Relaxed structures: Pm-3m HoHg(100) on Fd-3m MgCu2(100)

9 cells of HoHg(100) on 5 of MgCu2(100), with [001] along [01-3]; the film is strained by −0.1% and −0.1% in the plane and +0.1% along its normal. The learned potential PET-MAD placed the film on the substrate, for up to three pairs of terminations. DFT then relaxed up to 6 Å on each side of the interface, with the rest of the substrate held and the rest of the film rigid, and the same atoms of each slab alone.

The interface (70 Cu, 36 Hg, 36 Ho and 35 Mg atoms), relaxed in r2SCAN+rVV10:
177
Lattice="4.9071 9.8142 0 -9.8142 4.9071 0 0 0 40.32" pbc="T T F"
Mg -7.361 4.9 7.17
Mg -2.454 4.9 7.17
Mg -7.361 9.807 7.17
Mg -2.454 9.807 7.17
Mg 2.453 9.807 7.17
Cu 0.003 1.243 7.933
Cu -4.905 3.662 7.932
Cu 0.002 3.662 7.932
Cu -4.905 6.15 7.933
Cu 0.003 6.15 7.933
Cu -4.905 8.569 7.932
Cu 0.002 8.569 7.932
Cu -4.905 11.057 7.933
Cu 0.003 11.057 7.933
Cu -4.905 13.476 7.932
Mg -2.457 2.449 8.808
Mg -7.364 7.356 8.808
Mg -2.457 7.356 8.808
Mg 2.45 7.356 8.808
Mg -2.457 12.263 8.808
Cu -8.591 4.904 9.644
Cu -6.135 4.904 9.636
Cu -3.684 4.904 9.644
Cu -1.228 4.904 9.636
Cu 1.223 4.904 9.644
Cu -6.135 9.811 9.636
Cu -3.684 9.811 9.644
Cu -1.228 9.811 9.636
Cu 1.223 9.811 9.644
Cu 3.679 9.811 9.636
Mg -0.003 2.451 10.515
Mg -4.91 7.359 10.515
Mg -0.003 7.359 10.515
Mg -4.91 12.266 10.515
Mg -0.003 12.266 10.515
Cu -7.361 3.681 11.365
Cu -2.453 3.681 11.365
Cu -7.36 6.128 11.366
Cu -2.453 6.128 11.366
Cu 2.455 6.128 11.366
Cu -7.361 8.588 11.365
Cu -2.453 8.588 11.365
Cu 2.454 8.588 11.365
Cu -2.453 11.035 11.366
Cu 2.455 11.035 11.366
Mg -4.909 4.906 12.23
Mg -0.002 4.906 12.23
Mg -4.909 9.813 12.23
Mg -0.002 9.813 12.23
Mg 4.905 9.813 12.23
Cu -3.68 2.454 13.073
Cu -1.227 2.454 13.073
Cu 1.227 2.454 13.073
Cu -6.134 7.361 13.073
Cu -3.68 7.361 13.073
Cu -1.227 7.361 13.073
Cu 1.227 7.361 13.073
Cu 3.68 7.361 13.073
Cu -3.68 12.268 13.073
Cu -1.227 12.268 13.073
Mg -2.47 9.805 13.947
Mg -7.353 4.92 13.952
Mg -2.444 4.919 13.972
Mg -7.355 9.809 13.97
Mg 2.448 9.815 13.959
Cu 0.029 1.24 14.818
Cu -4.881 3.697 14.779
Cu 0.038 3.667 14.825
Cu -0.022 6.117 14.842
Cu -4.851 6.151 14.843
Cu -0.067 8.553 14.828
Cu -0.023 11.011 14.752
Cu -4.918 11.054 14.824
Cu -4.945 13.508 14.809
Cu -4.889 8.6 14.865
Mg -2.382 2.482 15.647
Mg -2.528 12.253 15.609
Mg -7.324 7.362 15.697
Mg -2.475 7.379 15.683
Mg 2.432 7.365 15.675
Cu -8.58 4.899 16.52
Cu -6.085 4.931 16.492
Cu 1.16 9.768 16.477
Cu 3.645 9.906 16.526
Cu -3.648 4.811 16.616
Cu -1.157 4.782 16.606
Cu 1.228 4.926 16.578
Cu -6.112 9.862 16.576
Cu -3.709 9.912 16.618
Cu -1.276 9.852 16.566
Mg -0.036 12.208 17.119
Mg -4.965 12.482 17.427
Mg 0.011 7.354 17.488
Mg 0.048 2.285 17.574
Mg -4.876 7.268 17.604
Cu -2.751 1.378 18.087
Cu -2.358 6.163 18.097
Cu -2.283 13.406 18.058
Cu -7.317 8.573 18.193
Cu 2.426 8.709 18.212
Cu -7.317 6.078 18.256
Cu 2.468 6.22 18.286
Cu -2.507 8.595 18.265
Cu -2.498 11.159 18.399
Cu -2.279 3.686 18.524
Ho -0.256 9.944 19.472
Ho -4.813 10.128 19.524
Ho -4.864 4.126 19.644
Ho 0.135 4.839 19.666
Ho -3.681 14.068 20.189
Ho -1.691 1.518 20.455
Ho -2.911 6.94 20.498
Ho -6.65 7.449 20.518
Ho 2.23 7.733 20.613
Hg -2.12 11.719 21.508
Hg -2.37 4.12 21.79
Hg 2.583 5.191 22.025
Hg -0.42 7.178 22.024
Hg 0.743 2.221 22.176
Hg 0.948 10.325 22.234
Hg -5.478 5.444 22.277
Hg -4.181 8.863 22.276
Hg 4.194 8.961 22.409
Ho -4.835 2.949 23.766
Ho 0.088 4.72 23.755
Ho -1.604 9.565 23.787
Ho -4.779 11.348 23.782
Ho -7.961 4.709 23.87
Ho -1.578 1.545 24.02
Ho -3.125 6.284 23.959
Ho 1.735 7.94 24.046
Ho -6.465 7.978 24.041
Hg 0.92 2.253 25.687
Hg -2.351 3.888 25.687
Hg -5.623 5.524 25.687
Hg 2.556 5.524 25.687
Hg -0.715 7.16 25.687
Hg -3.987 8.796 25.687
Hg 4.192 8.796 25.687
Hg 0.92 10.431 25.687
Hg -2.351 12.067 25.687
Ho -1.533 1.435 27.519
Ho -4.805 3.071 27.519
Ho -8.076 4.706 27.519
Ho 0.102 4.706 27.519
Ho -3.169 6.342 27.519
Ho -6.44 7.978 27.519
Ho 1.738 7.978 27.519
Ho -1.533 9.613 27.519
Ho -4.805 11.249 27.519
Hg 0.923 2.259 29.4
Hg -2.349 3.894 29.4
Hg -5.62 5.53 29.4
Hg 2.559 5.53 29.4
Hg -0.713 7.166 29.4
Hg -3.984 8.802 29.4
Hg 4.194 8.802 29.4
Hg 0.923 10.437 29.4
Hg -2.349 12.073 29.4
Ho -1.533 1.431 31.284
Ho -4.804 3.067 31.284
Ho -8.076 4.702 31.284
Ho 0.103 4.702 31.284
Ho -3.168 6.338 31.284
Ho -6.44 7.974 31.284
Ho 1.739 7.974 31.284
Ho -1.533 9.609 31.284
Ho -4.804 11.245 31.284
Hg 0.92 2.247 32.968
Hg -2.352 3.882 32.968
Hg -5.623 5.518 32.968
Hg 2.555 5.518 32.968
Hg -0.716 7.154 32.968
Hg -3.987 8.79 32.968
Hg 4.191 8.79 32.968
Hg 0.92 10.425 32.968
Hg -2.352 12.061 32.968

The strained slab of Pm-3m HoHg(100) alone (36 Hg and 36 Ho atoms), relaxed in r2SCAN+rVV10:
72
Lattice="4.9071 9.8142 0 -9.8142 4.9071 0 0 0 25.92" pbc="T T F"
Ho -1.514 1.467 6.828
Ho -4.784 3.103 6.828
Ho -8.057 4.739 6.828
Ho 0.121 4.737 6.827
Ho -3.15 6.372 6.828
Ho -6.422 8.009 6.828
Ho 1.757 8.008 6.828
Ho -1.514 9.644 6.828
Ho -4.787 11.28 6.829
Hg 0.939 2.284 8.382
Hg -2.331 3.92 8.384
Hg -5.604 5.556 8.38
Hg 2.574 5.555 8.38
Hg -0.696 7.19 8.379
Hg -3.968 8.826 8.379
Hg 4.211 8.828 8.379
Hg 0.939 10.462 8.379
Hg -2.332 12.098 8.375
Ho -1.515 1.466 10.33
Ho -4.787 3.102 10.329
Ho -8.058 4.737 10.329
Ho 0.121 4.738 10.33
Ho -3.151 6.373 10.33
Ho -6.422 8.009 10.329
Ho 1.756 8.009 10.329
Ho -1.515 9.645 10.329
Ho -4.786 11.28 10.329
Hg 0.938 2.284 12.093
Hg -2.333 3.92 12.093
Hg -5.605 5.556 12.093
Hg 2.574 5.556 12.093
Hg -0.698 7.191 12.093
Hg -3.969 8.827 12.093
Hg 4.21 8.827 12.093
Hg 0.938 10.463 12.093
Hg -2.333 12.099 12.093
Ho -1.515 1.466 13.926
Ho -4.787 3.102 13.926
Ho -8.058 4.738 13.926
Ho 0.12 4.738 13.926
Ho -3.151 6.374 13.926
Ho -6.423 8.009 13.926
Ho 1.756 8.009 13.926
Ho -1.515 9.645 13.926
Ho -4.787 11.281 13.926
Hg 0.941 2.29 15.806
Hg -2.331 3.926 15.806
Hg -5.602 5.562 15.806
Hg 2.576 5.562 15.806
Hg -0.695 7.197 15.806
Hg -3.967 8.833 15.806
Hg 4.212 8.833 15.806
Hg 0.941 10.469 15.806
Hg -2.331 12.105 15.806
Ho -1.515 1.462 17.691
Ho -4.786 3.098 17.691
Ho -8.058 4.734 17.691
Ho 0.121 4.734 17.691
Ho -3.151 6.37 17.691
Ho -6.422 8.005 17.691
Ho 1.757 8.005 17.691
Ho -1.515 9.641 17.691
Ho -4.786 11.277 17.691
Hg 0.938 2.278 19.375
Hg -2.334 3.914 19.375
Hg -5.605 5.55 19.375
Hg 2.573 5.55 19.375
Hg -0.698 7.186 19.375
Hg -3.97 8.821 19.375
Hg 4.209 8.821 19.375
Hg 0.937 10.457 19.375
Hg -2.334 12.093 19.375

The interface (70 Cu, 36 Hg, 36 Ho and 35 Mg atoms), relaxed in r2SCAN+rVV10:
177
Lattice="4.9071 9.8142 0 -9.8142 4.9071 0 0 0 40.32" pbc="T T F"
Cu -0.004 1.272 7.321
Cu -4.909 3.638 7.321
Cu -0.001 3.638 7.321
Cu -4.911 6.18 7.321
Cu -0.004 6.18 7.321
Cu -4.909 8.545 7.321
Cu -0.001 8.545 7.321
Cu -4.911 11.087 7.321
Cu -0.004 11.087 7.321
Cu -4.909 13.452 7.321
Mg -2.46 2.456 7.989
Mg -7.367 7.363 7.989
Mg -2.46 7.363 7.989
Mg 2.448 7.363 7.989
Mg -2.46 12.27 7.989
Cu -8.588 4.907 8.93
Cu -6.142 4.907 8.924
Cu -3.681 4.908 8.93
Cu -1.235 4.907 8.924
Cu 1.227 4.907 8.93
Cu -6.142 9.814 8.924
Cu -3.681 9.815 8.93
Cu -1.235 9.814 8.924
Cu 1.227 9.815 8.93
Cu 3.673 9.814 8.924
Mg -0.003 2.451 9.792
Mg -4.911 7.359 9.792
Mg -0.003 7.359 9.792
Mg -4.911 12.266 9.792
Mg -0.003 12.266 9.792
Cu -2.455 1.229 10.626
Cu -2.454 3.679 10.627
Cu -7.363 6.136 10.626
Cu -2.455 6.136 10.626
Cu 2.452 6.137 10.626
Cu -7.361 8.586 10.627
Cu -2.454 8.586 10.627
Cu 2.453 8.586 10.627
Cu -2.455 11.044 10.626
Cu -2.454 13.493 10.627
Mg -4.908 4.905 11.505
Mg -0.001 4.905 11.505
Mg -4.908 9.812 11.505
Mg -0.001 9.812 11.505
Mg 4.906 9.812 11.505
Cu -3.68 2.454 12.343
Cu -1.227 2.454 12.343
Cu 1.227 2.454 12.343
Cu -6.134 7.361 12.343
Cu -3.68 7.361 12.343
Cu -1.227 7.361 12.343
Cu 1.227 7.361 12.343
Cu 3.68 7.361 12.343
Cu -3.68 12.268 12.343
Cu -1.227 12.268 12.343
Mg -7.338 4.924 13.21
Mg -2.44 4.877 13.236
Mg 2.444 4.926 13.24
Mg -2.477 9.796 13.214
Mg 2.455 9.807 13.25
Cu -0.02 1.214 14.069
Cu -4.859 3.662 14.111
Cu 0.019 3.67 14.099
Cu -4.85 6.121 14.073
Cu -0.015 6.131 14.101
Cu -4.962 8.588 14.078
Cu 0.022 8.587 14.068
Cu -4.96 11.049 14.083
Cu 0.036 11.029 14.061
Cu -4.934 13.504 14.056
Mg -2.419 12.278 14.885
Mg -2.406 2.418 15.01
Mg -2.538 7.309 14.954
Mg -7.276 7.393 14.955
Mg 2.398 7.372 15.018
Cu -8.514 4.916 15.711
Cu -3.738 9.789 15.737
Cu -1.272 9.782 15.708
Cu -1.244 4.872 15.838
Cu 1.251 4.926 15.839
Cu -6.07 4.965 15.765
Cu -3.606 4.846 15.87
Cu 1.248 9.82 15.869
Cu 3.678 9.759 15.894
Cu -6.19 9.867 15.891
Mg -4.926 12.36 16.53
Mg 0.123 2.393 16.591
Mg -0.115 7.365 16.61
Mg 0.06 12.079 16.652
Mg -4.934 7.365 16.871
Cu -7.152 3.638 17.424
Cu -2.627 8.511 17.41
Cu -2.593 11.116 17.352
Cu -7.246 6.177 17.521
Cu -2.3 3.452 17.706
Cu -7.36 8.548 17.718
Cu -2.433 6.14 17.827
Cu 2.3 6.322 17.773
Cu -1.847 1.08 17.935
Cu 1.783 8.773 17.987
Mg -0.003 4.856 18.125
Mg -4.762 4.597 18.181
Mg -9.241 4.795 18.241
Mg -4.956 10.186 18.244
Mg -0.694 9.754 18.309
Ho -2.412 12.198 19.899
Ho 0.012 2.286 19.973
Ho -0.009 7.32 20.024
Ho -3.475 8.141 20.015
Ho 3.552 8.141 19.986
Ho 1.35 11.077 20.07
Ho -6.441 6.069 20.203
Ho -7.328 9.744 20.215
Ho -2.473 4.623 20.252
Hg -8.743 4.62 21.479
Hg -1.32 9.802 21.546
Hg -4.681 10.841 21.468
Hg -5.048 3.469 21.63
Hg 0.029 4.779 21.99
Hg -1.609 1.387 22.29
Hg -6.288 8.053 22.345
Hg 1.674 8.194 22.278
Hg -3.359 6.406 22.378
Ho -2.478 12.189 23.541
Ho 0.966 2.31 23.67
Ho -0.832 7.229 23.732
Ho -2.405 3.858 23.79
Ho -5.744 5.469 23.841
Ho 2.527 5.688 23.753
Ho 4.207 8.822 23.823
Ho -3.925 9.017 23.811
Ho 0.693 10.586 23.77
Hg -1.591 1.511 25.553
Hg -4.862 3.147 25.553
Hg -8.133 4.783 25.553
Hg 0.045 4.783 25.553
Hg -3.226 6.418 25.553
Hg -6.498 8.054 25.553
Hg 1.681 8.054 25.553
Hg -1.591 9.69 25.553
Hg -4.862 11.325 25.553
Ho 0.863 2.329 27.385
Ho -2.408 3.965 27.385
Ho -5.68 5.601 27.385
Ho 2.499 5.601 27.385
Ho -0.773 7.236 27.385
Ho -4.044 8.872 27.385
Ho 4.135 8.872 27.385
Ho 0.863 10.508 27.385
Ho -2.408 12.143 27.385
Hg -1.588 1.517 29.266
Hg -4.859 3.153 29.266
Hg -8.131 4.789 29.266
Hg 0.048 4.789 29.266
Hg -3.224 6.425 29.266
Hg -6.495 8.06 29.266
Hg 1.683 8.06 29.266
Hg -1.588 9.696 29.266
Hg -4.859 11.332 29.266
Ho 0.864 2.325 31.151
Ho -2.408 3.961 31.151
Ho -5.679 5.597 31.151
Ho 2.499 5.597 31.151
Ho -0.772 7.232 31.151
Ho -4.044 8.868 31.151
Ho 4.135 8.868 31.151
Ho 0.864 10.504 31.151
Ho -2.408 12.139 31.151
Hg -1.591 1.505 32.834
Hg -4.863 3.141 32.834
Hg -8.134 4.777 32.834
Hg 0.045 4.777 32.834
Hg -3.227 6.412 32.834
Hg -6.498 8.048 32.834
Hg 1.68 8.048 32.834
Hg -1.591 9.684 32.834
Hg -4.863 11.32 32.834

The interface (70 Cu, 36 Hg, 36 Ho and 35 Mg atoms), relaxed in r2SCAN+rVV10:
177
Lattice="4.9071 9.8142 0 -9.8142 4.9071 0 0 0 40.32" pbc="T T F"
Mg -7.361 4.9 7.422
Mg -2.454 4.9 7.422
Mg -7.361 9.807 7.422
Mg -2.454 9.807 7.422
Mg 2.453 9.807 7.422
Cu 0.003 1.243 8.185
Cu -4.905 3.662 8.185
Cu 0.002 3.662 8.185
Cu -4.905 6.15 8.185
Cu 0.003 6.15 8.185
Cu -4.905 8.569 8.185
Cu 0.002 8.569 8.185
Cu -4.905 11.057 8.185
Cu 0.003 11.057 8.185
Cu -4.905 13.476 8.185
Mg -2.457 2.449 9.06
Mg -7.364 7.356 9.06
Mg -2.457 7.356 9.06
Mg 2.45 7.356 9.06
Mg -2.457 12.263 9.06
Cu -8.591 4.904 9.896
Cu -6.135 4.904 9.889
Cu -3.684 4.904 9.896
Cu -1.228 4.904 9.889
Cu 1.223 4.904 9.896
Cu -6.135 9.811 9.889
Cu -3.684 9.811 9.896
Cu -1.228 9.811 9.889
Cu 1.223 9.811 9.896
Cu 3.679 9.811 9.889
Mg -0.003 2.451 10.767
Mg -4.91 7.359 10.767
Mg -0.003 7.359 10.767
Mg -4.91 12.266 10.767
Mg -0.003 12.266 10.767
Cu -7.361 3.681 11.617
Cu -2.453 3.681 11.617
Cu -7.36 6.128 11.618
Cu -2.453 6.128 11.618
Cu 2.455 6.128 11.618
Cu -7.361 8.588 11.617
Cu -2.453 8.588 11.617
Cu 2.454 8.588 11.617
Cu -2.453 11.035 11.618
Cu 2.455 11.035 11.618
Mg -4.909 4.906 12.483
Mg -0.002 4.906 12.483
Mg -4.909 9.813 12.483
Mg -0.002 9.813 12.483
Mg 4.905 9.813 12.483
Cu -3.68 2.454 13.325
Cu -1.227 2.454 13.325
Cu 1.227 2.454 13.325
Cu -6.134 7.361 13.325
Cu -3.68 7.361 13.325
Cu -1.227 7.361 13.325
Cu 1.227 7.361 13.325
Cu 3.68 7.361 13.325
Cu -3.68 12.268 13.325
Cu -1.227 12.268 13.325
Mg -7.358 4.908 14.211
Mg -2.462 4.923 14.189
Mg -7.347 9.829 14.206
Mg -2.453 9.805 14.236
Mg 2.439 9.791 14.217
Cu -0.035 1.204 15.026
Cu 0.01 3.699 15.038
Cu 0.019 6.162 15.047
Cu -4.941 3.671 15.087
Cu -4.892 6.145 15.069
Cu -4.89 8.572 15.077
Cu -0.002 8.581 15.095
Cu -4.884 11.036 15.084
Cu 0.001 11.032 15.107
Cu -4.921 13.479 15.059
Mg -2.529 2.422 15.876
Mg -7.331 7.39 15.918
Mg 2.453 7.382 15.941
Mg -2.474 7.357 15.996
Mg -2.388 12.268 15.95
Cu -8.613 4.918 16.732
Cu -3.662 4.878 16.735
Cu -1.215 4.982 16.707
Cu 1.264 4.985 16.749
Cu -6.149 5.018 16.789
Cu 3.609 9.739 16.791
Cu -6.105 9.761 16.789
Cu -3.656 9.807 16.817
Cu -1.231 9.761 16.829
Cu 1.188 9.752 16.884
Mg -0.032 2.438 17.413
Mg -4.787 12.228 17.667
Mg 0.008 7.351 17.826
Mg -4.866 2.67 17.883
Mg -4.987 7.287 17.854
Cu -2.199 3.546 18.275
Cu -7.327 3.753 18.397
Cu 2.728 6.347 18.358
Cu -2.584 6.033 18.488
Cu -7.674 6.336 18.46
Cu -2.319 11.046 18.527
Cu 2.396 11.053 18.492
Cu -2.547 8.546 18.568
Cu -7.469 8.72 18.581
Cu 2.219 8.605 19.053
Hg 4.642 9.644 19.31
Hg -4.902 9.652 19.515
Hg 0.013 10.187 19.687
Hg -5.957 5.405 20.019
Hg 0.212 2.704 20.133
Hg 1.155 5.761 20.184
Hg -3.243 4.126 20.407
Hg -1.448 7.171 20.431
Hg -3.257 12.427 20.454
Ho -5.988 11.957 21.237
Ho -2.27 1.298 21.338
Ho -6.994 8.364 21.478
Ho -2.557 9.793 21.534
Ho -5.533 2.991 21.797
Ho -4.023 6.618 21.84
Ho -8.645 5.157 21.88
Ho 0.798 8.246 21.914
Ho -0.796 4.742 22.064
Hg 1.869 5.73 23.53
Hg 3.425 9.032 23.549
Hg -4.837 9.162 23.534
Hg -3.26 12.238 23.556
Hg 0.103 2.417 23.696
Hg -3.263 4.026 23.66
Hg -6.359 5.781 23.674
Hg -1.597 7.415 23.657
Hg 0.133 10.63 23.68
Ho -2.354 1.656 25.388
Ho -5.626 3.292 25.388
Ho -8.897 4.928 25.388
Ho -0.719 4.928 25.388
Ho -3.99 6.563 25.388
Ho -7.261 8.199 25.388
Ho 0.917 8.199 25.388
Ho -2.354 9.835 25.388
Ho -5.626 11.47 25.388
Hg 0.099 2.474 27.221
Hg -3.172 4.11 27.221
Hg -6.444 5.745 27.221
Hg 1.735 5.745 27.221
Hg -1.536 7.381 27.221
Hg -4.808 9.017 27.221
Hg 3.371 9.017 27.221
Hg 0.099 10.652 27.221
Hg -3.172 12.288 27.221
Ho -2.353 1.652 29.072
Ho -5.625 3.288 29.072
Ho -8.896 4.924 29.072
Ho -0.718 4.924 29.072
Ho -3.989 6.559 29.072
Ho -7.261 8.195 29.072
Ho 0.918 8.195 29.072
Ho -2.353 9.831 29.072
Ho -5.625 11.467 29.072
Hg 0.099 2.475 31.06
Hg -3.172 4.11 31.06
Hg -6.444 5.746 31.06
Hg 1.735 5.746 31.06
Hg -1.537 7.382 31.06
Hg -4.808 9.018 31.06
Hg 3.37 9.018 31.06
Hg 0.099 10.653 31.06
Hg -3.172 12.289 31.06
Ho -2.353 1.65 32.773
Ho -5.625 3.285 32.773
Ho -8.896 4.921 32.773
Ho -0.718 4.921 32.773
Ho -3.989 6.557 32.773
Ho -7.261 8.193 32.773
Ho 0.918 8.193 32.773
Ho -2.353 9.828 32.773
Ho -5.625 11.464 32.773

The strained slab of Pm-3m HoHg(100) alone (36 Hg and 36 Ho atoms), relaxed in r2SCAN+rVV10:
72
Lattice="4.9071 9.8142 0 -9.8142 4.9071 0 0 0 25.92" pbc="T T F"
Hg 0.098 2.493 6.633
Hg -3.173 4.128 6.633
Hg -6.445 5.764 6.633
Hg 1.734 5.764 6.633
Hg -1.538 7.4 6.633
Hg -4.809 9.035 6.633
Hg 3.369 9.035 6.633
Hg 0.098 10.671 6.633
Hg -3.173 12.307 6.633
Ho -2.355 1.675 8.328
Ho -5.627 3.311 8.328
Ho -8.898 4.946 8.328
Ho -0.72 4.946 8.328
Ho -3.991 6.582 8.328
Ho -7.263 8.218 8.328
Ho 0.916 8.218 8.328
Ho -2.355 9.853 8.328
Ho -5.627 11.489 8.328
Hg 0.098 2.494 10.191
Hg -3.174 4.13 10.191
Hg -6.445 5.766 10.191
Hg 1.734 5.766 10.191
Hg -1.538 7.402 10.191
Hg -4.809 9.037 10.191
Hg 3.369 9.037 10.191
Hg 0.098 10.673 10.191
Hg -3.174 12.309 10.191
Ho -2.356 1.676 11.99
Ho -5.627 3.312 11.99
Ho -8.899 4.948 11.99
Ho -0.72 4.948 11.99
Ho -3.991 6.583 11.99
Ho -7.263 8.219 11.99
Ho 0.916 8.219 11.99
Ho -2.356 9.855 11.99
Ho -5.627 11.491 11.99
Hg 0.098 2.494 13.823
Hg -3.174 4.13 13.823
Hg -6.445 5.766 13.823
Hg 1.734 5.766 13.823
Hg -1.538 7.401 13.823
Hg -4.809 9.037 13.823
Hg 3.369 9.037 13.823
Hg 0.098 10.673 13.823
Hg -3.174 12.308 13.823
Ho -2.355 1.673 15.674
Ho -5.626 3.308 15.674
Ho -8.898 4.944 15.674
Ho -0.719 4.944 15.674
Ho -3.991 6.58 15.674
Ho -7.262 8.215 15.674
Ho 0.917 8.215 15.674
Ho -2.355 9.851 15.674
Ho -5.626 11.487 15.674
Hg 0.098 2.495 17.662
Hg -3.174 4.131 17.662
Hg -6.445 5.766 17.662
Hg 1.733 5.766 17.662
Hg -1.538 7.402 17.662
Hg -4.81 9.038 17.662
Hg 3.369 9.038 17.662
Hg 0.098 10.674 17.662
Hg -3.174 12.309 17.662
Ho -2.355 1.67 19.375
Ho -5.626 3.305 19.375
Ho -8.898 4.941 19.375
Ho -0.719 4.941 19.375
Ho -3.991 6.577 19.375
Ho -7.262 8.213 19.375
Ho 0.917 8.213 19.375
Ho -2.355 9.848 19.375
Ho -5.626 11.484 19.375
